Relaxed structures from a DFT study of the I2 stacking fault on (0001) in a random wurtzite Zn0.917Mg0.083O alloy

They can include metastable forms and reference structures, such as a clean host or a free molecule. Learned potentials proposed many of the starting structures, and made any amorphous part.

The alloy (Mg6O72Zn66), relaxed in r2SCAN:
144
Lattice="9.7113 -5.6068 0 0 11.2136 0 -1.6186 -0.9345 15.6471" pbc="T T T"
Zn 4.861 -2.795 0.323
Zn 8.086 -2.798 0.334
Zn 0.004 -0.012 0.323
Zn 3.243 -0.007 0.328
Zn 6.467 0.001 0.323
Zn 1.614 2.798 0.324
Zn 4.847 2.803 0.313
Zn 8.097 2.806 0.317
Zn -0.002 5.607 0.322
Zn 3.234 5.601 0.315
Mg 6.464 5.602 0.321
Zn 1.624 8.407 0.323
O 4.858 -2.805 2.306
O 8.092 -2.819 2.322
O -0.007 0 2.306
O 3.239 -0.004 2.306
O 6.473 0.003 2.303
O 1.617 2.799 2.305
O 4.855 2.804 2.298
O 8.094 2.807 2.302
O 0.001 5.61 2.303
O 3.24 5.606 2.3
O 6.488 5.612 2.289
O 1.624 8.41 2.304
Zn 3.241 -1.872 2.945
Zn 6.475 -1.863 2.936
Zn 1.617 0.925 2.933
Zn 4.855 0.938 2.933
Zn 8.093 0.939 2.931
Zn 0 3.743 2.932
Zn 3.236 3.737 2.93
Zn 6.469 3.746 2.928
Zn 1.623 6.541 2.932
Zn 4.865 6.532 2.931
Zn 0.008 9.345 2.931
Mg 8.094 -4.685 2.95
O 8.096 -4.662 4.91
O 3.235 -1.866 4.923
O 6.482 -1.872 4.914
O 1.612 0.936 4.912
O 4.852 0.939 4.908
O 8.092 0.931 4.907
O -0.006 3.735 4.911
O 3.24 3.742 4.906
O 6.476 3.739 4.904
O 1.622 6.543 4.908
O 4.864 6.543 4.908
O -0.002 9.346 4.911
Zn 4.861 -2.8 5.541
Mg 8.095 -2.803 5.539
Zn 3.233 0.011 5.545
Zn 6.467 -0.002 5.534
Zn 1.62 2.813 5.531
Zn 4.857 2.808 5.537
Zn 8.091 2.799 5.535
Zn 0.006 5.605 5.532
Zn 3.243 5.611 5.537
Zn 6.487 5.606 5.541
Zn 1.611 8.408 5.546
Zn -0.009 -0.001 5.554
O 4.85 -2.798 7.519
O 8.094 -2.802 7.503
O 0.002 0 7.532
O 3.239 -0.006 7.521
O 6.47 -0.003 7.512
O 1.619 2.81 7.51
O 4.856 2.809 7.513
O 8.089 2.8 7.511
O -0.003 5.604 7.51
O 3.238 5.612 7.512
O 6.477 5.608 7.516
O 1.626 8.413 7.522
Mg 3.238 -1.868 8.146
Zn 6.478 -1.876 8.144
Zn 1.631 0.946 8.143
Zn 4.854 0.941 8.139
Zn 8.089 0.93 8.14
Zn -0.004 3.736 8.149
Zn 3.238 3.745 8.142
Zn 6.475 3.74 8.146
Zn 1.612 6.541 8.139
Zn 4.861 6.545 8.14
Zn -0.002 9.33 8.145
Zn 8.089 -4.662 8.155
O 8.097 -4.675 10.127
O 3.234 -1.866 10.117
O 6.472 -1.868 10.12
O 1.613 0.932 10.121
O 4.858 0.939 10.118
O 8.093 0.93 10.117
O -0.001 3.733 10.122
O 3.24 3.74 10.118
O 6.478 3.741 10.121
O 1.617 6.537 10.117
O 4.854 6.544 10.117
O -0.001 9.349 10.122
Mg 0 -0.001 10.738
Zn 1.625 2.802 10.744
Zn 4.859 2.808 10.75
Zn 8.097 2.797 10.745
Zn -0.001 5.603 10.749
Zn 4.853 -2.803 10.756
Zn 8.085 -2.806 10.75
Zn 3.238 0.01 10.751
Zn 6.473 0.001 10.75
Zn 3.238 5.608 10.751
Zn 6.471 5.613 10.75
Zn 1.612 8.404 10.751
O 4.85 -2.799 12.729
O 8.093 -2.809 12.727
O 0 -0.003 12.707
O 3.235 -0.004 12.727
O 6.471 -0.002 12.727
O 1.616 2.802 12.722
O 4.855 2.808 12.725
O 8.093 2.8 12.723
O -0.001 5.604 12.725
O 3.24 5.611 12.727
O 6.476 5.606 12.727
O 1.623 8.413 12.727
Mg 3.236 -1.867 13.343
Zn 8.1 -4.68 13.364
Zn 6.476 -1.876 13.356
Zn 1.614 0.933 13.354
Zn 4.85 0.94 13.352
Zn 8.091 0.932 13.356
Zn -0.002 3.736 13.355
Zn 3.23 3.738 13.355
Zn 6.48 3.735 13.36
Zn 1.614 6.544 13.353
Zn 4.863 6.549 13.362
Zn -0.001 9.344 13.353
O 8.086 -4.677 15.344
O 3.237 -1.868 15.316
O 6.471 -1.869 15.34
O 1.613 0.928 15.336
O 4.855 0.936 15.336
O 8.096 0.934 15.337
O -0.004 3.733 15.337
O 3.238 3.738 15.334
O 6.465 3.743 15.34
O 1.623 6.54 15.337
O 4.856 6.532 15.344
O 0.003 9.341 15.335

The alloy (Mg6O72Zn66), relaxed in r2SCAN:
144
Lattice="9.7113 -5.6068 0 0 11.2136 0 0 1.8689 15.6472" pbc="T T T"
Mg 8.084 -2.811 0.321
Zn 3.249 -0.007 0.326
Zn 6.473 -0.002 0.323
Zn 9.702 0.006 0.334
Zn 1.623 2.792 0.323
Zn 4.855 2.8 0.325
Zn 8.09 2.807 0.321
Zn 3.231 5.604 0.323
Zn 6.466 5.608 0.313
Zn 1.618 8.411 0.321
Zn 4.853 8.409 0.316
Zn 0.007 11.216 0.319
O 8.106 -2.799 2.289
O 3.244 -0.001 2.305
O 6.475 -0.003 2.306
O 9.71 -0.016 2.322
O 1.612 2.804 2.306
O 4.857 2.8 2.306
O 8.092 2.806 2.303
O 3.236 5.603 2.305
O 6.474 5.607 2.298
O 1.62 8.413 2.302
O 4.859 8.41 2.299
O 0.002 11.217 2.303
Zn 6.484 -1.88 2.933
Zn 1.627 0.935 2.931
Zn 4.861 0.932 2.945
Zn 8.092 0.94 2.934
Zn 3.236 3.729 2.933
Zn 6.473 3.741 2.932
Zn 1.618 6.546 2.932
Zn 4.854 6.54 2.929
Zn 8.088 6.549 2.928
Zn 0 9.349 2.932
Zn 3.242 9.343 2.933
Mg 0.002 3.725 2.95
O 6.482 -1.868 4.909
O 1.617 0.937 4.911
O 4.854 0.938 4.923
O 8.101 0.931 4.913
O 0.004 3.749 4.911
O 3.23 3.74 4.913
O 6.471 3.743 4.908
O 1.612 6.539 4.91
O 4.859 6.546 4.905
O 8.095 6.543 4.905
O -0.001 9.342 4.908
O 3.24 9.347 4.908
Zn 8.106 -2.804 5.542
Zn 3.23 -0.001 5.546
Zn 6.48 0.004 5.541
Zn 4.851 2.815 5.545
Zn 8.085 2.802 5.533
Mg 0.002 5.608 5.539
Zn 3.239 5.617 5.531
Zn 6.476 5.612 5.537
Zn 9.71 5.603 5.535
Zn 1.624 8.408 5.532
Zn 4.862 8.415 5.538
Zn 1.61 2.803 5.554
O 8.096 -2.802 7.517
O 3.245 0.003 7.522
O 6.469 0.006 7.519
O 1.621 2.803 7.533
O 4.858 2.797 7.521
O 8.089 2.801 7.512
O 0.002 5.608 7.503
O 3.237 5.614 7.51
O 6.475 5.613 7.512
O 9.708 5.604 7.511
O 1.615 8.407 7.51
O 4.856 8.416 7.513
Zn 6.479 -1.865 8.139
Zn 1.616 0.92 8.145
Mg 4.857 0.935 8.146
Zn 8.097 0.928 8.144
Zn 3.25 3.75 8.143
Zn 6.472 3.745 8.139
Zn 9.707 3.734 8.14
Zn 1.615 6.539 8.15
Zn 4.856 6.547 8.141
Zn 8.094 6.543 8.147
Zn 3.229 9.344 8.138
Zn 9.708 -1.858 8.155
O 6.472 -1.867 10.118
O 1.618 0.939 10.122
O 4.853 0.936 10.118
O 8.091 0.936 10.12
O 0.005 3.737 10.127
O 3.233 3.737 10.121
O 6.477 3.742 10.117
O 1.617 6.537 10.123
O 4.858 6.543 10.117
O 8.097 6.544 10.122
O -0.001 9.341 10.117
O 3.234 9.34 10.117
Zn 8.091 -2.796 10.748
Mg 1.62 2.803 10.737
Zn 3.243 5.606 10.747
Zn 6.477 5.611 10.749
Zn 4.855 8.411 10.747
Zn 0.005 11.207 10.746
Zn 3.23 -0.007 10.751
Zn 6.473 0.001 10.758
Zn 9.704 -0.001 10.753
Zn 4.858 2.813 10.75
Zn 8.092 2.804 10.75
Zn 1.616 8.406 10.75
O 8.097 -2.803 12.725
O 3.242 0.002 12.727
O 6.472 0.002 12.73
O 1.623 2.799 12.705
O 4.855 2.798 12.727
O 8.089 2.803 12.726
O 0 5.602 12.729
O 3.234 5.608 12.725
O 6.473 5.611 12.724
O 1.613 8.407 12.726
O 4.852 8.411 12.723
O -0.001 11.211 12.725
Mg 4.856 0.934 13.343
Zn 6.475 -1.872 13.352
Zn 1.619 0.934 13.354
Zn 8.095 0.934 13.362
Zn 0.015 3.728 13.362
Zn 3.236 3.737 13.353
Zn 6.467 3.743 13.353
Zn 9.707 3.736 13.359
Zn 1.615 6.54 13.362
Zn 4.852 6.543 13.355
Zn 8.093 6.542 13.355
Zn 3.228 9.346 13.352
O 6.475 -1.868 15.334
O 9.703 -1.865 15.341
O 1.623 0.935 15.336
O 4.859 0.932 15.316
O 8.092 0.924 15.345
O 3.24 3.732 15.335
O 6.474 3.737 15.337
O 9.709 3.738 15.34
O 1.611 6.538 15.343
O 4.85 6.538 15.336
O 8.093 6.544 15.336
O 3.234 9.342 15.335

The alloy (Mg6O72Zn66), relaxed in r2SCAN:
144
Lattice="9.7113 -5.6068 0 0 11.2136 0 1.6186 -0.9345 15.6471" pbc="T T T"
Zn 4.861 -2.8 0.324
Zn 8.098 -2.802 0.321
Zn 3.246 -0.015 0.325
Zn 6.468 -0.007 0.326
Zn 9.709 0.004 0.322
Zn 1.613 2.809 0.336
Zn 4.849 2.798 0.323
Zn 8.083 2.801 0.313
Zn 3.237 5.609 0.322
Zn 6.471 5.6 0.315
Mg 9.702 5.6 0.322
Zn 1.624 8.414 0.318
O 9.725 -5.602 2.29
O 4.861 -2.803 2.304
O 8.095 -2.806 2.306
O 3.23 0 2.306
O 6.474 -0.004 2.306
O 9.711 0.003 2.303
O 1.618 2.788 2.322
O 4.854 2.8 2.305
O 8.091 2.803 2.298
O 3.239 5.611 2.302
O 6.477 5.606 2.3
O 1.62 8.415 2.302
Zn 3.245 -1.869 2.933
Zn 6.48 -1.872 2.945
Zn 9.711 -1.863 2.935
Zn 4.854 0.926 2.934
Zn 8.091 0.937 2.931
Zn 3.237 3.744 2.932
Zn 6.472 3.737 2.929
Zn 9.706 3.745 2.928
Zn 1.619 6.546 2.932
Zn 4.861 6.541 2.931
Zn 8.102 6.531 2.932
Mg 1.62 0.921 2.95
O 8.101 -4.671 4.909
O 3.235 -1.867 4.912
O 6.473 -1.866 4.923
O 9.72 -1.872 4.914
O 1.623 0.945 4.91
O 4.849 0.937 4.913
O 8.09 0.939 4.907
O 3.231 3.736 4.91
O 6.478 3.742 4.905
O 9.713 3.739 4.905
O 1.618 6.538 4.908
O 4.859 6.543 4.907
Zn 9.725 -5.608 5.541
Zn 8.099 -2.8 5.541
Zn 6.47 0.011 5.545
Zn 9.704 -0.002 5.533
Mg 1.621 2.804 5.539
Zn 4.858 2.813 5.531
Zn 8.095 2.808 5.537
Zn 3.243 5.605 5.532
Zn 6.48 5.611 5.537
Zn 1.617 8.406 5.535
Zn 4.849 8.408 5.546
Zn 3.229 -0.001 5.555
O 9.715 -5.606 7.516
O 4.863 -2.8 7.522
O 8.087 -2.798 7.519
O 3.239 0 7.533
O 6.476 -0.006 7.52
O 9.708 -0.002 7.512
O 1.621 2.805 7.503
O 4.856 2.81 7.51
O 8.093 2.809 7.512
O 3.234 5.604 7.51
O 6.475 5.612 7.512
O 1.615 8.407 7.511
Zn 8.098 -4.669 8.139
Mg 6.475 -1.868 8.145
Zn 9.716 -1.876 8.144
Zn 4.868 0.946 8.144
Zn 8.09 0.941 8.138
Zn 3.233 3.736 8.149
Zn 6.474 3.744 8.141
Zn 9.713 3.739 8.146
Zn 1.615 6.537 8.14
Zn 4.849 6.541 8.139
Zn 3.235 9.33 8.145
Zn 1.615 0.945 8.155
O 8.092 -4.671 10.118
O 3.236 -1.864 10.122
O 6.471 -1.867 10.117
O 9.709 -1.868 10.12
O 1.624 0.933 10.127
O 4.85 0.933 10.122
O 8.094 0.937 10.117
O 3.237 3.734 10.123
O 6.476 3.74 10.117
O 9.715 3.74 10.121
O 1.618 6.538 10.117
O 4.854 6.537 10.117
Zn 9.711 -5.6 10.749
Mg 3.237 -0.001 10.741
Zn 9.71 0.001 10.75
Zn 1.612 2.802 10.75
Zn 4.862 2.801 10.747
Zn 8.095 2.806 10.746
Zn 3.236 5.603 10.75
Zn 6.475 5.608 10.749
Zn 1.623 8.405 10.746
Zn 8.091 -2.803 10.755
Zn 6.474 0.01 10.752
Zn 4.848 8.404 10.75
O 9.718 -5.608 12.727
O 4.86 -2.802 12.726
O 8.089 -2.801 12.728
O 3.238 -0.003 12.709
O 6.469 -0.006 12.728
O 9.707 -0.001 12.726
O 1.62 2.802 12.727
O 4.854 2.803 12.725
O 8.088 2.804 12.722
O 3.234 5.606 12.726
O 6.476 5.61 12.725
O 1.617 8.41 12.724
Mg 6.474 -1.87 13.342
Zn 8.101 -4.672 13.353
Zn 3.24 -1.871 13.358
Zn 9.712 -1.874 13.354
Zn 1.63 0.934 13.366
Zn 4.851 0.934 13.36
Zn 8.083 0.937 13.352
Zn 3.237 3.738 13.359
Zn 6.471 3.74 13.355
Zn 9.705 3.734 13.354
Zn 1.614 6.541 13.356
Zn 4.851 6.543 13.352
O 8.096 -4.674 15.337
O 3.229 -1.863 15.34
O 6.476 -1.873 15.315
O 9.711 -1.868 15.337
O 1.621 0.923 15.346
O 4.848 0.929 15.342
O 8.086 0.929 15.335
O 3.236 3.738 15.341
O 6.47 3.733 15.336
O 9.713 3.737 15.334
O 1.619 6.544 15.337
O 4.86 6.542 15.336

The alloy (Mg6O72Zn66), relaxed in r2SCAN:
144
Lattice="9.7113 -5.6068 0 0 11.2136 0 0 -1.8689 15.6474" pbc="T T T"
Mg 8.085 -4.667 0.299
Zn 3.238 -1.863 0.32
Zn 6.458 -1.867 0.314
Zn 1.624 0.943 0.318
Zn 4.855 0.928 0.317
Zn 8.09 0.927 0.31
Zn 0.004 3.734 0.311
Zn 3.242 3.74 0.311
Zn 6.48 3.734 0.308
Zn 9.707 3.728 0.312
Zn 1.618 6.54 0.314
Zn 4.851 6.55 0.311
O 8.11 -4.683 2.273
O 3.236 -1.869 2.3
O 6.471 -1.873 2.297
O 1.61 0.928 2.299
O 4.856 0.935 2.296
O 8.092 0.928 2.292
O -0.001 3.729 2.294
O 3.241 3.738 2.292
O 6.48 3.74 2.292
O 1.618 6.536 2.295
O 4.858 6.544 2.295
O 0.001 9.347 2.294
Zn 4.852 -2.803 2.94
Zn 8.085 -2.818 2.925
Mg 0 -0.01 2.935
Zn 3.235 0.005 2.929
Zn 6.473 -0.003 2.927
Zn 1.628 2.801 2.925
Zn 4.862 2.807 2.924
Zn 8.098 2.796 2.919
Zn -0.001 5.598 2.925
Zn 3.242 5.607 2.926
Zn 6.486 5.617 2.922
Zn 1.614 8.404 2.925
O 4.854 -2.801 4.923
O 8.105 -2.813 4.909
O 0.003 0.015 4.902
O 3.23 0.003 4.914
O 6.472 0.003 4.908
O 9.71 -0.005 4.906
O 1.609 2.798 4.909
O 4.859 2.808 4.905
O 8.095 2.804 4.903
O 3.24 5.608 4.907
O 6.484 5.61 4.905
O 1.615 8.413 4.91
Zn 6.481 -3.734 5.541
Zn 4.85 -0.923 5.545
Zn 8.086 -0.941 5.53
Zn 3.239 1.88 5.532
Zn 6.477 1.873 5.535
Zn 9.709 1.863 5.536
Zn 1.624 4.668 5.529
Zn 4.864 4.678 5.535
Zn 8.107 4.672 5.537
Zn 3.228 7.474 5.544
Zn 1.607 -0.934 5.551
Mg 0.003 1.868 5.555
O 6.469 -3.733 7.52
O 1.619 -0.934 7.531
O 4.857 -0.941 7.52
O 8.089 -0.939 7.509
O 0.002 1.869 7.514
O 3.238 1.876 7.511
O 6.476 1.874 7.511
O 9.707 1.865 7.512
O 1.616 4.669 7.509
O 4.858 4.678 7.511
O 8.097 4.673 7.513
O 3.244 7.479 7.52
Mg 4.856 -2.803 8.144
Zn 8.095 -2.81 8.147
Zn 3.249 0.011 8.142
Zn 6.473 0.006 8.136
Zn 9.707 -0.005 8.138
Zn 4.857 2.81 8.14
Zn 8.094 2.806 8.147
Zn 3.23 5.606 8.136
Zn 6.481 5.61 8.141
Zn 1.616 8.396 8.144
Zn 9.707 -5.6 8.16
Zn 1.617 2.803 8.152
O 4.851 -2.801 10.116
O 8.09 -2.803 10.122
O 0.004 -0.004 10.132
O 3.232 -0.001 10.12
O 6.477 0.004 10.115
O 9.71 -0.004 10.115
O 1.619 2.8 10.124
O 4.859 2.806 10.116
O 8.097 2.808 10.123
O 3.235 5.604 10.114
O 6.474 5.608 10.119
O 1.617 8.415 10.121
Zn 9.705 -3.739 10.749
Mg 1.62 -0.936 10.739
Zn 4.857 -0.925 10.749
Zn 8.091 -0.933 10.75
Zn 3.246 1.868 10.745
Zn 6.477 1.873 10.747
Zn 1.618 4.67 10.747
Zn 4.855 4.674 10.748
Zn 0.005 7.47 10.744
Zn 6.47 -3.737 10.755
Zn 8.09 4.679 10.759
Zn 3.229 7.47 10.751
O 6.466 -3.732 12.728
O 1.625 -0.938 12.707
O 4.854 -0.94 12.725
O 8.088 -0.938 12.725
O 0.003 1.867 12.726
O 3.239 1.872 12.723
O 6.472 1.871 12.723
O 1.615 4.672 12.722
O 4.852 4.678 12.724
O 8.096 4.672 12.739
O 0 7.472 12.722
O 3.24 7.48 12.727
Mg 4.852 -2.801 13.344
Zn 6.467 0.003 13.35
Zn 8.094 -2.812 13.352
Zn 0.019 -0.003 13.361
Zn 3.238 0.002 13.352
Zn 9.707 -0.004 13.353
Zn 1.62 2.804 13.353
Zn 4.855 2.809 13.355
Zn 8.094 2.794 13.358
Zn 3.227 5.612 13.351
Zn 6.472 5.614 13.353
Zn 1.616 8.41 13.356
O 9.708 -5.613 15.334
O 4.85 -2.801 15.313
O 8.09 -2.811 15.33
O 3.241 0.002 15.329
O 6.473 -0.003 15.328
O 9.709 -0.006 15.328
O 1.62 2.803 15.329
O 4.859 2.808 15.33
O 8.094 2.81 15.333
O 3.232 5.612 15.33
O 6.473 5.608 15.33
O 1.615 8.413 15.332

The alloy (Mg6O72Zn66), relaxed in r2SCAN:
144
Lattice="9.7113 -5.6068 0 0 11.2136 0 1.6186 0.9345 15.647" pbc="T T T"
Zn 6.461 -1.867 0.315
Zn 9.713 -1.869 0.315
Zn 1.621 0.932 0.312
Zn 4.855 0.927 0.322
Zn 8.09 0.929 0.314
Zn 3.246 3.741 0.319
Zn 6.479 3.733 0.31
Zn 9.707 3.73 0.308
Zn 1.619 6.538 0.316
Zn 4.855 6.549 0.307
Mg 8.093 6.542 0.298
Zn 3.239 9.348 0.315
O 6.474 -1.866 2.297
O 9.723 -1.876 2.298
O 1.619 0.935 2.294
O 4.853 0.934 2.301
O 8.087 0.933 2.296
O 3.229 3.732 2.298
O 6.474 3.74 2.294
O 9.71 3.733 2.292
O 1.618 6.535 2.296
O 4.86 6.543 2.291
O 8.097 6.544 2.271
O 3.237 9.34 2.295
Zn 8.096 -2.804 2.924
Zn 3.231 -0.006 2.927
Zn 6.471 0 2.94
Zn 9.702 -0.005 2.927
Mg 1.621 2.792 2.929
Zn 4.855 2.81 2.927
Zn 8.09 2.803 2.926
Zn 3.248 5.605 2.924
Zn 6.485 5.613 2.925
Zn 9.709 5.604 2.92
Zn 1.616 8.405 2.925
Zn 4.858 8.41 2.928
O 8.1 -2.802 4.906
O 3.233 0.002 4.911
O 6.472 0.002 4.923
O 9.722 -0.008 4.911
O 1.622 2.819 4.898
O 4.848 2.807 4.912
O 8.089 2.807 4.907
O 3.227 5.601 4.908
O 6.477 5.612 4.904
O 9.712 5.608 4.902
O 1.616 8.406 4.907
O 4.857 8.411 4.908
Zn 9.726 -3.737 5.536
Zn 4.847 -0.936 5.545
Zn 8.099 -0.932 5.54
Zn 6.468 1.88 5.544
Zn 9.703 1.864 5.531
Zn 4.857 4.683 5.531
Zn 8.095 4.677 5.536
Zn 3.241 7.471 5.53
Zn 6.48 7.481 5.537
Zn 1.615 10.275 5.536
Zn 3.225 1.871 5.55
Mg 1.621 4.671 5.553
O 9.716 -3.736 7.512
O 4.862 -0.931 7.521
O 8.087 -0.93 7.519
O 3.238 1.87 7.529
O 6.476 1.863 7.52
O 9.707 1.865 7.51
O 1.62 4.672 7.513
O 4.857 4.68 7.51
O 8.094 4.678 7.512
O 3.234 7.472 7.509
O 6.476 7.482 7.513
O 1.614 10.276 7.512
Zn 8.1 -2.8 8.14
Zn 3.234 -0.014 8.143
Mg 6.475 0.001 8.144
Zn 9.714 -0.006 8.147
Zn 4.868 2.815 8.142
Zn 8.091 2.81 8.137
Zn 6.475 5.614 8.141
Zn 9.712 5.61 8.147
Zn 1.614 8.406 8.138
Zn 4.848 8.41 8.137
Zn 1.614 2.81 8.16
Zn 3.235 5.606 8.151
O 8.094 -2.802 10.12
O 3.236 0.005 10.121
O 6.471 0.002 10.116
O 9.709 0.001 10.122
O 1.623 2.8 10.132
O 4.851 2.802 10.119
O 8.095 2.807 10.115
O 3.238 5.603 10.124
O 6.478 5.61 10.116
O 9.715 5.612 10.122
O 1.618 8.406 10.115
O 4.854 8.407 10.115
Zn 4.849 -0.94 10.749
Mg 3.239 1.868 10.739
Zn 6.476 1.879 10.749
Zn 9.71 1.87 10.75
Zn 1.612 4.671 10.749
Zn 4.864 4.671 10.745
Zn 8.096 4.676 10.747
Zn 3.236 7.472 10.748
Zn 6.474 7.477 10.748
Zn 1.623 10.273 10.743
Zn 9.71 -3.731 10.759
Zn 8.089 -0.933 10.756
O 9.716 -3.738 12.739
O 4.86 -0.931 12.726
O 8.086 -0.929 12.729
O 3.244 1.866 12.707
O 6.473 1.864 12.726
O 9.706 1.866 12.726
O 1.622 4.671 12.726
O 4.858 4.674 12.723
O 8.091 4.674 12.722
O 3.234 7.474 12.723
O 6.472 7.48 12.724
O 1.618 10.274 12.721
Mg 6.472 0.002 13.344
Zn 4.847 8.414 13.349
Zn 8.093 -2.797 13.354
Zn 3.235 -0.001 13.351
Zn 9.713 -0.008 13.353
Zn 1.639 2.802 13.361
Zn 4.857 2.806 13.355
Zn 8.085 2.806 13.351
Zn 3.24 5.607 13.355
Zn 6.474 5.611 13.353
Zn 9.712 5.597 13.356
Zn 1.614 8.406 13.354
O 8.098 -2.803 15.332
O 3.234 -0.003 15.327
O 6.47 0.001 15.312
O 9.709 -0.005 15.331
O 1.618 2.8 15.334
O 4.858 2.804 15.331
O 8.09 2.799 15.33
O 3.241 5.605 15.33
O 6.479 5.609 15.329
O 9.712 5.611 15.331
O 1.616 8.403 15.33
O 4.852 8.412 15.328

The alloy (Mg6O72Zn66), relaxed in r2SCAN:
144
Lattice="9.7113 -5.6068 0 0 11.2136 0 -1.6186 0.9345 15.6474" pbc="T T T"
Zn 3.239 -1.863 0.318
Zn 6.459 -1.868 0.318
Zn 1.62 0.939 0.316
Zn 4.854 0.925 0.32
Zn 8.092 0.925 0.313
Zn 0.01 3.736 0.316
Zn 3.242 3.738 0.313
Zn 6.478 3.727 0.307
Zn 1.621 6.541 0.313
Zn 4.856 6.548 0.307
Mg 8.093 6.529 0.294
Zn -0.003 9.336 0.31
O 8.093 -4.664 2.267
O 3.237 -1.864 2.298
O 6.486 -1.875 2.3
O 1.615 0.936 2.299
O 4.851 0.933 2.299
O 8.092 0.928 2.295
O -0.01 3.732 2.298
O 3.236 3.74 2.295
O 6.474 3.735 2.291
O 1.622 6.544 2.293
O 4.861 6.545 2.291
O -0.002 9.344 2.293
Zn 4.858 -2.797 2.925
Mg 8.095 -2.817 2.935
Zn 3.23 0.003 2.941
Zn 6.466 -0.004 2.929
Zn 1.616 2.81 2.927
Zn 4.855 2.805 2.926
Zn 8.092 2.798 2.925
Zn 0.009 5.605 2.925
Zn 3.243 5.611 2.924
Zn 6.486 5.607 2.917
Zn 1.618 8.413 2.926
Zn -0.013 11.215 2.924
O 4.863 -2.801 4.909
O 8.095 -2.788 4.901
O -0.005 0.004 4.908
O 3.235 0.004 4.923
O 6.486 -0.007 4.913
O 1.611 2.808 4.912
O 4.853 2.808 4.907
O 8.091 2.8 4.907
O -0.01 5.601 4.908
O 3.24 5.613 4.905
O 6.478 5.609 4.9
O 1.62 8.413 4.907
Zn 6.488 -3.737 5.538
Zn 4.861 -0.93 5.542
Zn 3.232 1.882 5.544
Zn 6.467 1.864 5.531
Zn 1.62 4.684 5.531
Zn 4.859 4.679 5.534
Zn 8.09 4.668 5.536
Zn 0.005 7.471 5.53
Zn 3.243 7.482 5.536
Zn 1.608 10.279 5.543
Mg 8.095 -0.935 5.555
Zn -0.011 1.871 5.551
O 6.478 -3.736 7.513
O 1.624 -0.931 7.519
O 4.85 -0.929 7.521
O 8.094 -0.934 7.514
O 0 1.87 7.53
O 3.238 1.863 7.52
O 6.47 1.865 7.51
O 1.619 4.68 7.51
O 4.857 4.679 7.51
O 8.088 4.669 7.512
O -0.003 7.473 7.509
O 3.238 7.482 7.512
Zn 4.862 -2.8 8.141
Mg 3.237 0.001 8.144
Zn 6.476 -0.006 8.147
Zn 1.63 2.815 8.142
Zn 4.853 2.81 8.136
Zn 8.088 2.799 8.138
Zn 3.238 5.614 8.14
Zn 6.475 5.61 8.147
Zn 1.611 8.411 8.136
Zn -0.003 11.2 8.143
Zn 8.088 -2.797 8.16
Zn -0.002 5.606 8.152
O 4.856 -2.803 10.12
O 8.097 -2.808 10.132
O -0.001 0.005 10.121
O 3.233 0.002 10.115
O 6.471 0 10.122
O 1.613 2.802 10.12
O 4.858 2.807 10.115
O 8.092 2.798 10.115
O 0 5.603 10.124
O 3.24 5.609 10.116
O 6.478 5.611 10.123
O 1.617 8.407 10.115
Zn 8.087 -0.936 10.75
Mg 0.002 1.868 10.739
Zn 3.239 1.878 10.749
Zn 6.473 1.87 10.75
Zn 1.627 4.671 10.745
Zn 4.859 4.675 10.746
Zn 8.098 4.666 10.743
Zn -0.001 7.473 10.748
Zn 3.237 7.477 10.748
Zn 6.472 -3.732 10.759
Zn 4.852 -0.934 10.756
Zn 1.611 10.273 10.75
O 6.479 -3.74 12.74
O 1.622 -0.931 12.727
O 4.849 -0.93 12.729
O 8.096 -0.937 12.726
O 0.007 1.866 12.707
O 3.235 1.862 12.725
O 6.47 1.864 12.726
O 1.621 4.674 12.723
O 4.853 4.672 12.721
O 8.094 4.666 12.721
O -0.003 7.474 12.723
O 3.235 7.48 12.724
Mg 3.235 0.001 13.344
Zn 4.856 -2.798 13.356
Zn 8.112 -2.806 13.362
Zn 6.476 -0.01 13.354
Zn 1.62 2.805 13.353
Zn 4.849 2.804 13.35
Zn 8.089 2.798 13.354
Zn 0.002 5.607 13.353
Zn 3.237 5.611 13.354
Zn 6.475 5.594 13.353
Zn 1.61 8.414 13.35
Zn -0.002 11.213 13.354
O 4.863 -2.806 15.332
O 8.089 -2.808 15.335
O -0.003 0.001 15.331
O 3.233 0 15.312
O 6.473 -0.009 15.332
O 1.621 2.803 15.33
O 4.853 2.794 15.329
O 8.092 2.796 15.329
O 0.005 5.607 15.329
O 3.241 5.608 15.33
O 6.474 5.602 15.327
O 1.617 8.415 15.329
